Relaxed point defects in RbNbS2 (P63/mmc)

Each is one defect in a periodic cell, named by the atoms that it adds and removes. Nearby atoms may have rearranged, and its site needn't be the most stable one. Unless it was free, the lattice is the bulk crystal's, which may come from another functional.

One Nb vacancy (Nb17Rb18S36, charge +1), loosely relaxed in r2SCAN:
71
Lattice="10.4569 0 0 5.2285 9.0559 0 0 0 16.1487" pbc="T T T"
Rb 5.225 3.013 0.002
Rb 0.013 0.007 0.193
S 3.449 1.987 2.532
S 6.991 1.994 2.529
S 10.449 2.201 2.48
S 5.226 5.047 2.529
S 8.727 5.037 2.487
S 12.189 5.045 2.5
S 7.125 7.947 2.482
S 10.465 8.026 2.502
S 13.821 7.974 2.49
Nb 5.22 3.007 4.035
Nb 8.743 3.101 4.035
Nb 12.14 3.094 4.035
Nb 7.057 6.016 4.035
Nb 10.456 6.033 4.035
Nb 13.86 6.04 4.035
Nb 8.751 8.959 4.035
Nb 12.166 8.973 4.035
S 3.449 1.987 5.538
S 6.99 1.994 5.541
S 5.226 5.047 5.541
S 10.449 2.201 5.59
S 8.727 5.037 5.583
S 12.189 5.045 5.57
S 7.125 7.946 5.589
S 10.465 8.026 5.569
S 13.822 7.975 5.579
Rb 0.014 0.007 7.875
Rb 3.494 0.004 8.105
Rb 6.977 0.003 8.1
Rb 1.755 3.02 8.108
Rb 5.226 3.013 8.068
Rb 8.701 3.013 8.113
Rb 3.495 6.035 8.102
Rb 6.961 6.026 8.112
Rb 10.458 6.034 8.095
S 1.737 1 10.577
S 5.233 1.007 10.586
S 8.73 0.998 10.577
S 3.492 4.025 10.587
S 6.97 4.022 10.589
S 10.46 4.023 10.587
S 8.716 7.043 10.587
S 12.203 7.043 10.586
S 5.231 7.059 10.577
Nb 0.009 0.004 12.109
Nb 3.489 0.006 12.109
Nb 6.986 0.005 12.109
Nb 1.75 3.016 12.109
Nb 5.235 3.021 12.109
Nb 8.722 3.014 12.109
Nb 3.499 6.046 12.109
Nb 6.972 6.045 12.109
Nb 10.465 6.041 12.109
S 1.737 1 13.642
S 5.233 1.007 13.632
S 8.73 0.998 13.642
S 3.492 4.025 13.631
S 6.97 4.022 13.63
S 10.46 4.023 13.631
S 8.716 7.043 13.632
S 12.204 7.043 13.632
S 5.231 7.058 13.642
Rb 3.494 0.003 16.114
Rb 6.976 0.003 16.118
Rb 1.755 3.019 16.112
Rb 8.701 3.013 16.106
Rb 3.495 6.035 16.117
Rb 6.962 6.026 16.107
Rb 10.458 6.034 16.124

One Nb vacancy (Nb17Rb18S36, charge -1, atomic moments summing to 1.6 μB), relaxed in r2SCAN:
71
Lattice="10.4569 0 0 5.2285 9.0559 0 0 0 16.1487" pbc="T T T"
Rb 3.489 0.005 0.002
Rb 6.975 0.003 0.001
Rb 1.753 3.014 0.001
Rb 5.23 3.015 0.027
Rb 10.459 6.036 0.012
Rb 0.007 0.003 0.263
S 3.473 2 2.52
S 6.985 1.994 2.52
S 10.45 2.176 2.485
S 5.223 5.046 2.52
S 8.728 5.037 2.493
S 12.191 5.035 2.499
S 7.107 7.957 2.485
S 10.458 8.037 2.501
S 13.816 7.97 2.484
Nb 5.229 3.015 4.035
Nb 8.739 3.089 4.035
Nb 12.165 3.076 4.035
Nb 7.046 6.017 4.035
Nb 10.457 6.033 4.035
Nb 13.869 6.026 4.035
Nb 8.746 8.992 4.035
Nb 12.161 8.99 4.035
S 3.473 2 5.549
S 6.985 1.994 5.549
S 5.223 5.047 5.549
S 10.45 2.176 5.584
S 8.728 5.037 5.577
S 12.191 5.035 5.571
S 7.107 7.957 5.585
S 10.458 8.037 5.569
S 13.816 7.97 5.586
Rb 0.008 0.003 7.804
Rb 5.23 3.015 8.042
Rb 3.489 0.005 8.067
Rb 6.975 0.003 8.069
Rb 1.754 3.014 8.069
Rb 8.703 3.011 8.075
Rb 3.494 6.033 8.071
Rb 6.961 6.027 8.076
Rb 10.459 6.036 8.058
S 1.736 1 10.57
S 5.233 1.008 10.58
S 8.731 0.998 10.57
S 3.492 4.024 10.581
S 6.973 4.024 10.583
S 10.461 4.025 10.58
S 8.718 7.044 10.58
S 12.204 7.044 10.58
S 5.233 7.059 10.57
Nb 0.008 0.004 12.109
Nb 3.487 0.006 12.109
Nb 6.986 0.006 12.109
Nb 1.75 3.016 12.11
Nb 5.235 3.021 12.11
Nb 8.724 3.014 12.11
Nb 3.499 6.046 12.109
Nb 6.973 6.046 12.11
Nb 10.465 6.041 12.11
S 1.736 1 13.649
S 5.233 1.008 13.639
S 8.731 0.998 13.649
S 3.491 4.024 13.638
S 6.973 4.023 13.637
S 10.461 4.025 13.639
S 8.718 7.044 13.639
S 12.204 7.044 13.639
S 5.232 7.059 13.648
Rb 8.703 3.011 16.143
Rb 3.494 6.033 16.147
Rb 6.961 6.027 16.143

One Nb vacancy (Nb17Rb18S36, charge -3), relaxed in r2SCAN:
71
Lattice="10.4569 0 0 5.2285 9.0559 0 0 0 16.1487" pbc="T T T"
Rb 3.493 6.029 0.047
Rb 6.962 6.026 0.048
Rb 3.481 0.009 0.061
Rb 6.973 0.003 0.05
Rb 1.75 3.006 0.06
Rb 5.233 3.019 0.057
Rb 8.704 3.01 0.051
Rb 10.465 6.042 0.054
Rb 5.229 9.052 0.338
S 3.49 2.011 2.511
S 6.981 1.998 2.512
S 10.444 2.157 2.491
S 5.224 5.044 2.513
S 8.732 5.036 2.492
S 12.193 5.021 2.495
S 7.092 7.957 2.489
S 10.449 8.049 2.499
S 13.808 7.964 2.481
Nb 5.237 3.021 4.035
Nb 8.717 3.092 4.034
Nb 12.193 3.058 4.034
Nb 7.044 5.991 4.034
Nb 10.455 6.03 4.034
Nb 13.875 5.999 4.034
Nb 8.743 9.026 4.034
Nb 12.148 9.013 4.034
S 3.489 2.011 5.558
S 6.982 1.997 5.557
S 10.445 2.159 5.578
S 5.224 5.044 5.555
S 8.732 5.036 5.577
S 12.193 5.021 5.574
S 7.093 7.956 5.58
S 10.45 8.049 5.57
S 13.807 7.963 5.588
Rb 5.229 9.054 7.728
Rb 3.48 0.009 8.009
Rb 6.973 0.004 8.021
Rb 1.751 3.006 8.011
Rb 5.234 3.019 8.013
Rb 8.704 3.011 8.02
Rb 3.494 6.03 8.023
Rb 6.962 6.027 8.022
Rb 10.465 6.043 8.016
S 1.737 1.001 10.568
S 5.234 1.008 10.578
S 8.732 1.001 10.568
S 3.491 4.025 10.579
S 6.977 4.026 10.581
S 10.464 4.027 10.577
S 8.72 7.047 10.577
S 12.209 7.047 10.579
S 5.235 7.059 10.568
Nb 0.01 0.005 12.11
Nb 3.488 0.007 12.11
Nb 6.988 0.008 12.11
Nb 1.75 3.016 12.11
Nb 5.237 3.023 12.11
Nb 8.727 3.016 12.11
Nb 3.502 6.047 12.11
Nb 6.976 6.048 12.11
Nb 10.468 6.043 12.11
S 5.234 1.008 13.642
S 3.491 4.025 13.641
S 6.977 4.026 13.639
S 10.464 4.027 13.643
S 8.72 7.047 13.643
S 12.208 7.047 13.641
S 1.737 1.002 13.651
S 8.732 1.001 13.652
S 5.235 7.059 13.651

One Nb vacancy (Nb17Rb18S36, charge -5), relaxed in r2SCAN:
71
Lattice="10.4569 0 0 5.2285 9.0559 0 0 0 16.1487" pbc="T T T"
Rb 5.224 3.012 0.044
Rb 3.503 6.029 0.049
Rb 6.956 6.024 0.049
Rb 10.456 6.035 0.045
Rb 3.484 0.008 0.06
Rb 6.977 0.013 0.051
Rb 1.753 3.01 0.06
Rb 8.7 3.008 0.052
Rb 5.229 9.052 0.308
S 3.481 2.007 2.508
S 6.979 2.009 2.508
S 10.451 2.148 2.471
S 5.232 5.035 2.509
S 8.724 5.033 2.497
S 12.197 5.032 2.488
S 7.09 7.969 2.47
S 10.46 8.044 2.486
S 13.819 7.972 2.462
Nb 5.23 3.016 4.035
Nb 8.716 3.077 4.035
Nb 12.194 3.07 4.035
Nb 7.029 6.001 4.035
Nb 10.458 6.034 4.035
Nb 13.884 5.995 4.034
Nb 8.761 9.019 4.035
Nb 12.14 9.021 4.035
S 3.481 2.007 5.562
S 6.979 2.008 5.562
S 10.451 2.149 5.599
S 5.232 5.035 5.561
S 8.724 5.033 5.573
S 12.198 5.032 5.582
S 7.09 7.969 5.6
S 10.46 8.044 5.584
S 13.818 7.972 5.607
Rb 5.229 9.052 7.761
Rb 3.484 0.008 8.01
Rb 6.977 0.013 8.019
Rb 1.753 3.009 8.01
Rb 5.223 3.012 8.026
Rb 8.699 3.008 8.018
Rb 3.503 6.029 8.021
Rb 6.956 6.024 8.021
Rb 10.455 6.033 8.025
S 1.738 1.001 10.567
S 5.234 1.002 10.579
S 8.735 0.999 10.568
S 3.487 4.028 10.58
S 6.975 4.025 10.582
S 10.462 4.022 10.58
S 8.715 7.047 10.58
S 12.209 7.048 10.581
S 5.234 7.063 10.569
Nb 0.014 0.008 12.109
Nb 3.485 0.012 12.109
Nb 6.994 0.013 12.109
Nb 1.752 3.009 12.109
Nb 5.231 3.017 12.109
Nb 8.725 3.007 12.109
Nb 10.468 6.044 12.109
Nb 3.508 6.052 12.109
Nb 6.968 6.053 12.109
S 5.233 1.003 13.639
S 3.487 4.028 13.638
S 6.975 4.025 13.637
S 10.462 4.022 13.639
S 8.715 7.047 13.639
S 12.209 7.048 13.637
S 5.234 7.063 13.65
S 1.738 1.001 13.652
S 8.735 0.999 13.651

One Nb vacancy (Nb17Rb18S36, charge -2, atomic moments summing to 0.8 μB), relaxed in r2SCAN:
71
Lattice="10.4569 0 0 5.2285 9.0559 0 0 0 16.1487" pbc="T T T"
Rb 3.487 0.004 0.025
Rb 6.979 0 0.028
Rb 1.755 3.014 0.023
Rb 5.224 3.009 0.044
Rb 8.693 3.01 0.016
Rb 3.497 6.037 0.026
Rb 6.956 6.024 0.017
Rb 10.461 6.035 0.025
Rb 0.013 0.009 0.314
S 3.464 1.995 2.522
S 6.982 1.993 2.521
S 10.444 2.198 2.472
S 5.224 5.034 2.515
S 8.726 5.041 2.482
S 12.194 5.039 2.494
S 7.115 7.947 2.48
S 10.461 8.033 2.492
S 13.827 7.978 2.493
Nb 5.226 3.011 4.035
Nb 8.712 3.112 4.035
Nb 12.165 3.086 4.035
Nb 7.036 5.984 4.035
Nb 10.452 6.031 4.035
Nb 13.885 6.01 4.035
Nb 8.757 8.983 4.035
Nb 12.153 8.994 4.035
S 3.464 1.995 5.548
S 6.982 1.993 5.549
S 10.444 2.198 5.599
S 5.224 5.034 5.555
S 8.726 5.041 5.588
S 12.195 5.039 5.576
S 7.115 7.947 5.59
S 10.461 8.033 5.578
S 13.827 7.978 5.576
Rb 0.013 0.009 7.754
Rb 3.487 0.004 8.045
Rb 6.979 0 8.042
Rb 1.755 3.015 8.046
Rb 5.224 3.009 8.025
Rb 3.497 6.037 8.044
Rb 10.461 6.035 8.044
Rb 8.693 3.01 8.054
Rb 6.956 6.024 8.054
S 1.738 1.002 10.569
S 5.235 1.007 10.579
S 8.733 0.999 10.569
S 3.492 4.027 10.58
S 6.972 4.024 10.583
S 10.461 4.024 10.579
S 8.717 7.044 10.579
S 12.207 7.045 10.579
S 5.233 7.061 10.569
Nb 0.01 0.005 12.109
Nb 3.488 0.006 12.109
Nb 6.988 0.006 12.109
Nb 1.75 3.017 12.109
Nb 5.235 3.021 12.109
Nb 8.724 3.014 12.109
Nb 3.501 6.048 12.109
Nb 6.973 6.047 12.109
Nb 10.466 6.042 12.109
S 1.738 1.002 13.649
S 5.235 1.007 13.64
S 8.733 0.999 13.649
S 3.492 4.027 13.639
S 6.972 4.024 13.637
S 10.461 4.024 13.64
S 8.718 7.044 13.64
S 12.207 7.045 13.639
S 5.233 7.061 13.649

One Nb vacancy (Nb17Rb18S36, charge -4, atomic moments summing to 0.9 μB), relaxed in r2SCAN:
71
Lattice="10.4569 0 0 5.2285 9.0559 0 0 0 16.1487" pbc="T T T"
Rb 5.227 3.014 0.049
Rb 3.499 6.029 0.049
Rb 10.46 6.036 0.048
Rb 3.483 0.008 0.061
Rb 6.975 0.01 0.052
Rb 1.752 3.008 0.061
Rb 8.7 3.009 0.053
Rb 6.958 6.025 0.051
Rb 5.23 9.053 0.314
S 3.485 2.008 2.509
S 6.979 2.004 2.51
S 10.448 2.151 2.48
S 5.228 5.038 2.511
S 8.727 5.034 2.495
S 12.196 5.027 2.491
S 7.089 7.964 2.478
S 10.455 8.046 2.492
S 13.816 7.97 2.47
Nb 5.233 3.018 4.035
Nb 8.715 3.082 4.035
Nb 12.195 3.063 4.035
Nb 7.034 5.997 4.035
Nb 10.457 6.033 4.035
Nb 13.881 5.997 4.035
Nb 8.753 9.023 4.035
Nb 12.144 9.018 4.035
S 3.485 2.008 5.561
S 6.979 2.004 5.56
S 10.448 2.151 5.59
S 5.228 5.038 5.559
S 8.727 5.034 5.574
S 12.196 5.027 5.579
S 7.089 7.964 5.591
S 10.455 8.046 5.578
S 13.816 7.97 5.6
Rb 5.23 9.053 7.755
Rb 3.483 0.008 8.009
Rb 6.975 0.009 8.018
Rb 1.753 3.007 8.009
Rb 5.227 3.014 8.02
Rb 8.7 3.009 8.017
Rb 3.499 6.029 8.021
Rb 6.958 6.024 8.019
Rb 10.46 6.036 8.021
S 1.74 1.003 10.57
S 5.233 1.005 10.579
S 8.732 1.001 10.568
S 3.489 4.026 10.58
S 6.978 4.028 10.583
S 10.462 4.024 10.578
S 8.717 7.046 10.578
S 12.211 7.048 10.58
S 5.234 7.06 10.568
Nb 0.012 0.007 12.109
Nb 3.488 0.006 12.109
Nb 6.989 0.011 12.109
Nb 1.749 3.016 12.109
Nb 5.237 3.022 12.109
Nb 8.727 3.012 12.109
Nb 3.506 6.047 12.109
Nb 10.469 6.044 12.109
Nb 6.972 6.051 12.109
S 1.74 1.003 13.649
S 5.233 1.005 13.64
S 3.488 4.026 13.639
S 6.978 4.028 13.636
S 10.462 4.024 13.641
S 8.717 7.045 13.641
S 12.21 7.048 13.638
S 8.731 1.001 13.65
S 5.234 7.06 13.651

One S vacancy (Nb18Rb18S35, charge -2, atomic moments summing to 1.7 μB), relaxed in r2SCAN:
71
Lattice="10.4569 0 0 5.2285 9.0559 0 0 0 16.1487" pbc="T T T"
Rb 3.489 -0.001 0.047
Rb 5.227 3.024 0.047
Rb 3.489 6.034 0.049
Rb 10.458 6.039 0.047
Rb 12.191 9.05 0.045
Rb 10.453 0.042 0.091
Rb 8.746 2.996 0.09
Rb 12.145 2.988 0.108
Rb 6.974 6.04 0.055
S 3.473 2.011 2.481
S 6.983 2.006 2.481
S 5.23 5.033 2.5
S 8.724 5.011 2.491
S 12.192 5.019 2.484
S 10.453 8.047 2.504
S 6.959 8.068 2.491
S 13.944 8.065 2.484
Nb 3.471 0.003 4.025
Nb 1.766 3.03 4.034
Nb 5.222 3.009 4.028
Nb 8.685 3.023 4.029
Nb 6.969 6.034 4.029
Nb 10.453 6.02 4.026
Nb 13.933 6.035 4.029
Nb 5.22 9.026 4.029
Nb 12.199 9.054 4.024
S 10.457 2.012 5.468
S 3.494 2.006 5.576
S 6.964 2.005 5.568
S 5.227 5.03 5.554
S 8.709 5.034 5.565
S 12.199 5.041 5.575
S 6.971 8.044 5.564
S 10.451 8.045 5.551
S 13.934 8.047 5.567
Rb 10.456 0.017 7.997
Rb 5.231 3.021 8.025
Rb 8.728 3.009 7.996
Rb 12.186 3.011 8
Rb 3.49 6.038 8.025
Rb 6.966 6.034 8.026
Rb 10.452 6.039 8.024
Rb 8.713 9.05 8.024
Rb 12.194 9.051 8.024
S 1.746 1.01 10.578
S 5.232 1.012 10.581
S 8.719 1.01 10.577
S 3.487 4.027 10.581
S 6.976 4.028 10.581
S 10.46 4.028 10.578
S 5.232 7.049 10.581
S 8.716 7.046 10.582
S 12.205 7.045 10.581
Nb 0.007 0.008 12.115
Nb 3.491 0.008 12.115
Nb 6.98 0.008 12.114
Nb 1.748 3.024 12.116
Nb 5.235 3.027 12.119
Nb 8.722 3.024 12.115
Nb 3.494 6.042 12.119
Nb 6.977 6.043 12.119
Nb 10.465 6.042 12.115
S 5.233 1.01 13.647
S 8.718 7.048 13.647
S 12.204 7.048 13.647
S 1.744 1.01 13.653
S 8.719 1.01 13.651
S 3.479 4.022 13.658
S 6.982 4.024 13.656
S 10.46 4.026 13.652
S 5.232 7.055 13.657

One S vacancy (Nb18Rb18S35, charge -4), loosely relaxed in r2SCAN:
71
Lattice="10.4569 0 0 5.2285 9.0559 0 0 0 16.1487" pbc="T T T"
Rb 3.483 0.005 0.027
Rb 5.235 3.023 0.037
Rb 3.494 6.037 0.034
Rb 6.97 6.04 0.047
Rb 10.465 6.031 0.03
Rb 12.186 9.046 0.034
Rb 10.457 0.031 0.068
Rb 8.732 3.007 0.063
Rb 12.153 2.996 0.107
S 3.458 2.014 2.488
S 6.983 2.014 2.486
S 5.226 5.029 2.506
S 8.725 5.021 2.485
S 12.188 5.014 2.489
S 10.45 8.048 2.51
S 6.961 8.065 2.489
S 13.949 8.056 2.487
Nb 3.457 0.01 4.035
Nb 6.982 0.002 4.032
Nb 5.217 3.009 4.039
Nb 8.708 3.039 4.015
Nb 12.193 3.024 4.031
Nb 6.967 6.032 4.03
Nb 10.453 6.007 4.036
Nb 13.93 6.028 4.04
Nb 5.232 9.021 4.026
S 10.447 2.001 5.474
S 3.48 2.016 5.589
S 6.975 2.012 5.568
S 5.226 5.026 5.571
S 8.698 5.023 5.568
S 12.201 5.026 5.592
S 6.963 8.035 5.569
S 10.448 8.045 5.552
S 13.938 8.043 5.571
Rb 10.451 0.017 8.009
Rb 5.236 3.008 8.041
Rb 8.729 2.997 8.005
Rb 12.176 3.003 8.014
Rb 10.443 6.034 8.039
Rb 13.946 6.048 8.047
Rb 8.698 9.046 8.041
Rb 12.187 9.049 8.039
Rb 6.977 6.038 8.051
S 1.749 1.018 10.565
S 5.23 1.017 10.579
S 8.719 1.013 10.557
S 3.486 4.027 10.558
S 6.993 4.022 10.559
S 10.464 4.028 10.562
S 8.723 7.048 10.58
S 12.21 7.044 10.577
S 5.237 7.068 10.566
Nb 3.475 0.02 12.11
Nb 6.995 0.017 12.107
Nb 10.454 0.04 12.111
Nb 1.754 3.032 12.113
Nb 5.236 3.046 12.113
Nb 8.736 3.006 12.112
Nb 3.507 6.032 12.115
Nb 6.968 6.027 12.109
Nb 10.471 6.022 12.111
S 5.234 1.016 13.64
S 12.212 7.05 13.642
S 1.746 1.02 13.657
S 8.718 1.013 13.657
S 3.48 4.023 13.667
S 6.991 4.022 13.662
S 10.465 4.024 13.661
S 8.716 7.043 13.653
S 5.236 7.069 13.658

One S vacancy (Nb18Rb18S35, charge -1, atomic moments summing to 0.8 μB), relaxed in r2SCAN:
71
Lattice="10.4569 0 0 5.2285 9.0559 0 0 0 16.1487" pbc="T T T"
Rb 5.227 3.012 0.034
Rb 12.164 3.002 0.04
Rb 6.968 6.037 0.03
Rb 13.938 6.04 0.034
Rb 10.457 6.051 0.02
Rb 8.724 9.05 0.022
Rb 12.198 9.055 0.026
Rb 10.464 0.055 0.075
Rb 8.76 3.005 0.062
S 3.446 2.006 2.486
S 7.008 2.023 2.49
S 5.227 5.029 2.495
S 8.73 5.03 2.486
S 12.172 5.007 2.486
S 6.972 8.063 2.492
S 10.463 8.054 2.502
S 13.963 8.069 2.493
Nb 6.978 0.003 4.023
Nb 5.22 3.013 4.022
Nb 12.144 2.997 4.013
Nb 8.719 3.07 4.045
Nb 6.972 6.035 4.025
Nb 10.449 6.027 4.025
Nb 13.933 6.028 4.023
Nb 8.702 9.053 4.024
Nb 5.259 9.015 4.051
S 10.435 1.994 5.494
S 5.221 5.024 5.548
S 3.462 2.02 5.555
S 6.968 2.015 5.564
S 8.705 5.042 5.572
S 12.195 5.007 5.556
S 6.982 8.033 5.574
S 13.934 8.037 5.568
S 10.458 8.051 5.554
Rb 3.491 0 8.045
Rb 6.975 0.003 8.045
Rb 10.456 0.005 8.027
Rb 5.221 3.014 8.036
Rb 8.721 3.013 8.028
Rb 12.182 3.008 8.026
Rb 3.482 6.028 8.041
Rb 10.458 6.045 8.047
Rb 6.957 6.027 8.054
S 1.745 1.009 10.581
S 5.233 1.011 10.584
S 8.719 1.01 10.582
S 3.488 4.027 10.585
S 6.974 4.025 10.586
S 10.46 4.028 10.581
S 5.229 7.048 10.586
S 8.713 7.045 10.583
S 12.206 7.047 10.583
Nb 0.007 0.008 12.117
Nb 3.492 0.006 12.114
Nb 6.981 0.007 12.115
Nb 1.749 3.024 12.115
Nb 5.235 3.025 12.12
Nb 8.722 3.024 12.116
Nb 3.493 6.043 12.12
Nb 6.975 6.042 12.12
Nb 10.464 6.044 12.113
S 1.746 1.009 13.649
S 5.233 1.008 13.645
S 10.46 4.029 13.647
S 8.717 7.046 13.642
S 12.203 7.048 13.644
S 8.72 1.011 13.652
S 3.482 4.024 13.655
S 6.981 4.022 13.657
S 5.23 7.057 13.657

One interstitial Rb atom (Nb18Rb19S36, charge +1), loosely relaxed in r2SCAN:
73
Lattice="10.4569 0 0 5.2285 9.0559 0 0 0 16.1487" pbc="T T T"
Rb 3.485 6.037 0.014
Rb 15.676 9.05 0.02
Rb 12.206 9.052 0.017
Rb 5.678 3.269 0.386
Rb 11.748 3.272 0.396
Rb 8.716 8.544 0.377
S 3.485 2.012 2.478
S 8.715 5.028 2.472
S 7.017 1.947 2.603
S 10.41 1.946 2.604
S 5.197 5.095 2.6
S 12.228 5.097 2.602
S 6.896 8.04 2.598
S 10.529 8.038 2.598
S 13.941 8.044 2.577
Nb 5.226 3.012 4.071
Nb 8.71 3.022 4.082
Nb 12.193 3.012 4.072
Nb 6.976 6.027 4.079
Nb 10.446 6.028 4.08
Nb 13.938 6.056 4.128
Nb 8.709 9.049 4.068
Nb 12.217 9.034 4.127
Nb 15.657 9.034 4.128
S 3.485 2.01 5.571
S 6.97 2.024 5.615
S 10.456 2.024 5.615
S 5.242 5.018 5.614
S 8.714 5.03 5.585
S 12.184 5.017 5.615
S 6.985 8.039 5.613
S 10.439 8.04 5.614
S 13.94 8.044 5.659
Rb 0.013 0.005 8.081
Rb 3.486 0.005 8.084
Rb 6.959 0.006 8.08
Rb 1.748 3.013 8.083
Rb 5.227 3.015 8.085
Rb 8.716 3.037 8.077
Rb 3.487 6.021 8.08
Rb 6.99 6.028 8.077
Rb 10.441 6.027 8.078
S 8.716 1.039 10.521
S 5.258 7.028 10.521
S 12.177 7.03 10.52
S 1.75 1.009 10.558
S 5.225 1.01 10.557
S 3.488 4.019 10.554
S 6.977 4.029 10.577
S 10.461 4.028 10.577
S 8.718 7.046 10.579
Nb 13.947 6.087 12.029
Nb 12.244 9.035 12.029
Nb 15.651 9.035 12.028
Nb 3.491 0.001 12.093
Nb 5.242 3.028 12.089
Nb 8.723 3.027 12.091
Nb 12.201 3.025 12.09
Nb 6.982 6.043 12.091
Nb 10.462 6.042 12.092
S 3.491 4.187 13.548
S 1.601 0.925 13.553
S 5.373 0.93 13.553
S 8.716 0.98 13.587
S 6.971 4.026 13.626
S 10.466 4.024 13.629
S 8.717 7.049 13.63
S 5.206 7.057 13.587
S 12.228 7.059 13.588
Rb 3.484 2.022 15.229
Rb 8.715 2.95 16.029
Rb 6.907 6.07 16.036
Rb 10.525 6.072 16.029

One interstitial Nb atom (Nb19Rb18S36, charge +1), loosely relaxed in r2SCAN:
73
Lattice="10.4569 0 0 5.2285 9.0559 0 0 0 16.1487" pbc="T T T"
Rb 6.969 0.014 0.04
Rb 3.504 6.021 0.038
Rb 10.431 6.02 0.04
Nb 1.782 1.033 2.419
S 3.784 2.21 2.387
S 10.197 2.204 2.414
S 6.992 7.727 2.421
S 6.973 2.019 2.582
S 5.241 5.024 2.583
S 8.691 5.015 2.585
S 12.194 5.082 2.551
S 10.488 8.02 2.555
S 13.904 8.022 2.56
Nb 15.632 9 4.044
Nb 5.28 3.043 4.135
Nb 8.656 3.037 4.134
Nb 12.165 3.103 4.053
Nb 6.963 5.969 4.135
Nb 10.453 6.032 4.104
Nb 13.929 6.033 4.108
Nb 8.751 8.968 4.06
Nb 12.19 9.038 4.109
S 3.485 2.007 5.544
S 10.44 2.005 5.564
S 6.96 8.019 5.578
S 13.918 8.035 5.643
S 6.968 1.985 5.663
S 5.205 5.034 5.664
S 8.73 5.034 5.66
S 12.194 5.091 5.666
S 10.501 8.015 5.664
Rb 0.01 0.004 8.098
Rb 3.482 0.004 8.09
Rb 1.745 3.013 8.085
Rb 5.207 3.002 8.119
Rb 8.729 3.004 8.124
Rb 6.97 6.046 8.13
Rb 12.207 9.043 8.15
Rb 10.453 6.035 8.158
Rb 13.94 6.047 8.151
S 1.746 1.007 10.596
S 5.229 0.995 10.595
S 8.72 0.995 10.597
S 3.479 4.028 10.594
S 6.974 4.023 10.571
S 10.47 4.025 10.596
S 12.202 7.043 10.615
S 5.225 7.052 10.597
S 8.722 7.053 10.596
Nb 0.008 0.004 12.125
Nb 3.49 0.004 12.124
Nb 1.75 3.02 12.123
Nb 5.234 3.021 12.099
Nb 8.723 3.02 12.1
Nb 3.489 6.043 12.127
Nb 6.977 6.043 12.101
Nb 10.466 6.042 12.127
Nb 12.207 9.054 12.127
S 5.241 1.013 13.636
S 8.708 1.013 13.639
S 3.5 4.029 13.635
S 6.977 4.027 13.591
S 10.447 4.028 13.637
S 5.234 7.032 13.639
S 8.714 7.031 13.637
S 1.745 1.006 13.657
S 12.202 7.042 13.676
Rb 5.309 3.059 16.035
Rb 12.198 3.118 16.025
Rb 8.8 9.004 16.029
Rb 15.601 9.005 16.046
Rb 8.645 3.051 16.055
Rb 6.97 5.959 16.058

One interstitial Nb atom (Nb19Rb18S36, charge +3), loosely relaxed in r2SCAN:
73
Lattice="10.4569 0 0 5.2285 9.0559 0 0 0 16.1487" pbc="T T T"
Nb 1.784 1.026 1.88
S 7 2.064 2.537
S 12.219 5.04 2.513
S 5.265 5.069 2.52
S 8.724 5.063 2.515
S 6.947 7.892 2.494
S 10.476 8.092 2.503
S 13.931 8.074 2.508
S 10.367 2.135 2.626
S 3.631 2.184 2.63
Nb 6.978 0.021 4.04
Nb 3.538 0.094 4.044
Nb 10.475 6.07 4.031
Nb 13.95 6.066 4.038
Nb 10.407 0.046 4.053
Nb 5.318 3.103 4.084
Nb 8.693 3.101 4.08
Nb 12.23 3.098 4.137
Nb 7.001 6.029 4.07
S 6.997 8.115 5.543
S 10.476 8.063 5.547
S 7.008 2.024 5.598
S 10.464 2.049 5.614
S 3.556 2.07 5.617
S 5.236 5.105 5.594
S 8.746 5.091 5.593
S 12.207 5.12 5.574
S 13.93 8.056 5.557
Rb 0.014 0.005 8.076
Rb 3.51 0.019 8.076
Rb 6.985 0.012 8.078
Rb 1.772 3.041 8.091
Rb 5.274 3.061 8.096
Rb 8.74 3.051 8.094
Rb 3.501 6.052 8.092
Rb 6.997 6.077 8.076
Rb 10.488 6.06 8.091
S 5.251 1.012 10.546
S 8.736 1.01 10.547
S 6.999 4.023 10.547
S 5.247 7.039 10.547
S 8.746 7.04 10.543
S 1.764 1.002 10.552
S 3.503 4.023 10.56
S 10.491 4.025 10.56
S 12.224 7.048 10.559
Nb 7.001 6.021 12.049
Nb 0.029 0.001 12.064
Nb 6.996 0.007 12.061
Nb 1.772 3.006 12.078
Nb 5.265 3.031 12.061
Nb 8.74 3.03 12.06
Nb 3.507 6.038 12.065
Nb 10.496 6.042 12.065
Nb 8.742 9.054 12.06
S 5.258 7 13.546
S 8.737 7.004 13.544
S 1.765 0.975 13.592
S 5.267 1.023 13.555
S 8.715 1.026 13.555
S 3.525 4.029 13.575
S 6.998 4.018 13.589
S 10.469 4.031 13.577
S 12.225 7.054 13.608
Rb 12.232 3.083 15.9
Rb 8.956 8.88 15.863
Rb 15.46 8.877 15.864
Rb 6.988 0.035 16.124
Rb 5.242 3.004 16.102
Rb 8.77 2.998 16.104
Rb 3.501 5.995 16.13
Rb 7.002 6.019 16.055
Rb 10.494 6.002 16.135
